Relaxed surfaces of YMg3As3 (R-3)

Miller indices refer to the conventional cell with roughly a = 7.4 Å, c = 20.7 Å. A slab's termination, or an adsorbate's site, needn't be the most stable one. Unless it was free, the lattice is the bulk crystal's, which may come from another functional.

A (11-23) slab (24 As, 24 Mg and 8 Y atoms), relaxed in r2SCAN:
56
Lattice="8.1095 0 0 3.4986 12.5693 0 0 0 27.5012" pbc="T T F"
Mg 6.138 11.773 7.884
Mg 5.074 7.779 8.124
Mg 3.531 3.448 8.183
As 3.244 6.024 8.305
As 1.865 1.547 8.47
As 4.219 10.157 8.574
As 8.48 11.139 8.731
Y 7.423 0.228 8.976
Y 9.82 8.533 8.954
As 5.915 2.655 9.101
As 7.346 7.189 9.146
Mg 5.642 5.217 9.592
Mg 4.182 0.842 9.9
Mg 6.722 9.629 10.006
Mg 2.7 5.876 10.87
Mg 1.533 1.991 11.055
Mg 3.744 10.196 11.23
As 7.825 0.166 11.752
As 10.107 8.319 11.773
As 8.889 4.336 11.907
Y 6.295 2.744 12.036
Y 7.503 6.918 12.061
As 5 5.346 12.207
As 3.759 1.35 12.481
As 5.998 9.502 12.51
Mg 5.547 12.055 13.032
Mg 3.102 3.797 13.214
Mg 4.237 7.638 13.17
Mg 7.232 0.098 14.287
Mg 9.596 8.826 14.331
Mg 8.286 4.409 14.469
As 6.575 2.545 15.021
As 7.834 6.962 14.991
As 8.832 11.119 15.295
Y 6.33 9.547 15.441
Y 4.039 1.151 15.465
As 4.944 12.128 15.594
As 2.509 3.73 15.749
As 3.726 8.145 15.728
Mg 1.98 6.268 16.271
Mg 0.692 1.904 16.446
Mg 3.023 10.589 16.631
Mg 7.111 6.836 17.496
Mg 6.152 3.053 17.601
Mg 8.191 11.247 17.91
As 4.419 1.24 18.401
As 6.487 9.275 18.355
Y 2.911 3.667 18.525
Y 4.013 7.931 18.548
As 5.353 5.326 18.77
As 9.613 6.307 18.928
As 8.469 2.348 19.031
As 10.589 10.441 19.196
Mg 6.803 0.447 19.318
Mg 8.759 8.686 19.378
Mg 7.695 4.692 19.617

A (0001) slab (12 As, 12 Mg and 4 Y atoms), relaxed in r2SCAN:
28
Lattice="7.5328 0 0 -3.7664 6.5236 0 0 0 27.0145" pbc="T T F"
Mg -1.139 1.977 7.895
Mg 2.624 4.549 7.895
Mg -1.485 6.521 7.895
As 4.831 0.004 8.358
As 1.354 2.338 8.358
As 5.114 4.182 8.358
Y 3.766 2.175 10.098
Y 0 4.349 10.101
As -1.307 2.328 11.773
As 2.404 4.228 11.773
As -1.097 6.491 11.773
Mg 5.208 0.053 12.514
Mg 1.208 1.987 12.514
Mg 4.883 4.484 12.514
Mg -1.208 2.362 14.501
Mg 2.324 4.296 14.501
Mg -1.116 6.389 14.501
As 5.129 0.121 15.242
As 1.307 2.021 15.242
As 4.863 4.381 15.242
Y 0 0 16.914
Y 3.766 2.175 16.916
As 2.419 0.167 18.656
As 6.178 2.011 18.656
As 2.702 4.345 18.656
Mg 1.139 2.372 19.12
Mg -2.281 4.351 19.12
Mg 1.143 6.324 19.12

A (10-11) slab (12 As, 12 Mg and 4 Y atoms), relaxed in r2SCAN:
28
Lattice="7.5328 0 0 -3.7664 7.1818 0 0 0 26.7847" pbc="T T F"
As 1.006 1.062 7.618
Mg 6.168 0.261 8.157
Mg -2.805 5.824 8.489
As 2.347 4.89 8.835
Y 0.146 3.136 9.377
Mg 2.551 0.888 9.726
As 5.042 1.733 9.904
As -1.298 5.44 10.57
Mg 1.21 6.273 10.77
Y 3.751 3.939 11.287
As 1.379 2.246 11.761
Mg 6.402 1.623 12.192
Mg -2.321 6.854 12.556
As 2.673 6.195 12.933
As 4.86 2.962 13.852
Mg 2.321 2.303 14.229
Mg 4.897 0.352 14.593
As -1.379 6.911 15.024
Y 3.781 5.218 15.498
Mg -1.21 2.884 16.015
As 1.298 3.717 16.215
As 6.257 0.242 16.881
Mg 1.215 1.087 17.059
Y -0.146 6.021 17.408
As 5.186 4.267 17.95
Mg 2.805 3.333 18.295
Mg 5.132 1.715 18.627
As 2.76 0.913 19.167

A (11-26) slab (30 As, 30 Mg and 10 Y atoms), relaxed in r2SCAN:
70
Lattice="11.0682 0 0 -5.1266 11.9977 0 0 0 27.9581" pbc="T T F"
As 1.739 7.807 7.832
Y 2.436 1.063 7.936
Mg 5.471 2.333 7.869
As 3.228 3.626 7.99
As -0.328 11.823 8.047
Mg 3.586 6.161 8.095
Mg 1.72 10.279 8.137
As 7.226 3.089 9.513
As 3.508 11.213 9.824
As 5.412 6.804 9.853
Mg 3.404 8.541 9.876
Mg 0.391 7.219 9.956
Mg 6.439 0.643 10.236
Mg 4.969 4.247 10.233
Mg 1.884 3.394 10.316
Mg -1.544 10.933 10.317
As 1.442 0.726 10.429
Y 9.64 1.808 10.351
Y 8.025 5.827 10.367
As -0.386 4.612 10.598
As -1.887 8.419 10.571
As 2.063 7.943 12.153
As 3.471 4.006 12.372
As 0.105 11.699 12.354
Mg 3.271 1.413 12.481
Mg 1.278 5.489 12.605
Mg -0.248 9.07 12.574
Y 4.632 6.715 12.67
Y 2.905 10.696 12.668
Mg -4.779 11.984 12.734
Mg -3.259 8.261 12.784
Mg -1.567 4.009 12.937
As 9.187 1.415 13.085
As 7.404 5.619 13.113
As 5.574 9.516 13.255
As 1.998 0.813 14.703
As 0.168 4.711 14.845
As -1.616 8.915 14.873
Mg -1.929 6.321 15.021
Mg -0.238 2.069 15.174
Mg -3.844 10.343 15.224
Y 2.94 3.615 15.289
Y -0.46 11.632 15.29
Mg 7.819 1.259 15.384
Mg 6.294 4.84 15.353
Mg 4.301 8.916 15.478
As 4.1 6.324 15.586
As 2.34 10.628 15.604
As 5.509 2.386 15.805
As 9.458 1.911 17.387
As 7.958 5.718 17.36
As 6.13 9.604 17.529
Y -0.454 4.502 17.592
Mg 5.688 6.935 17.642
Y -2.069 8.521 17.608
Mg 3.989 11.394 17.641
Mg 2.602 6.082 17.725
Mg 1.132 9.687 17.722
Mg 7.181 3.111 18.002
Mg 4.168 1.788 18.082
As 2.159 3.525 18.105
As -1.063 11.114 18.134
As 0.346 7.241 18.446
Mg 5.852 0.051 19.821
Mg 3.985 4.169 19.864
As 2.773 10.504 19.911
As 4.343 6.703 19.968
Y 5.135 9.266 20.022
As 5.833 2.523 20.126
Mg 2.1 7.997 20.089
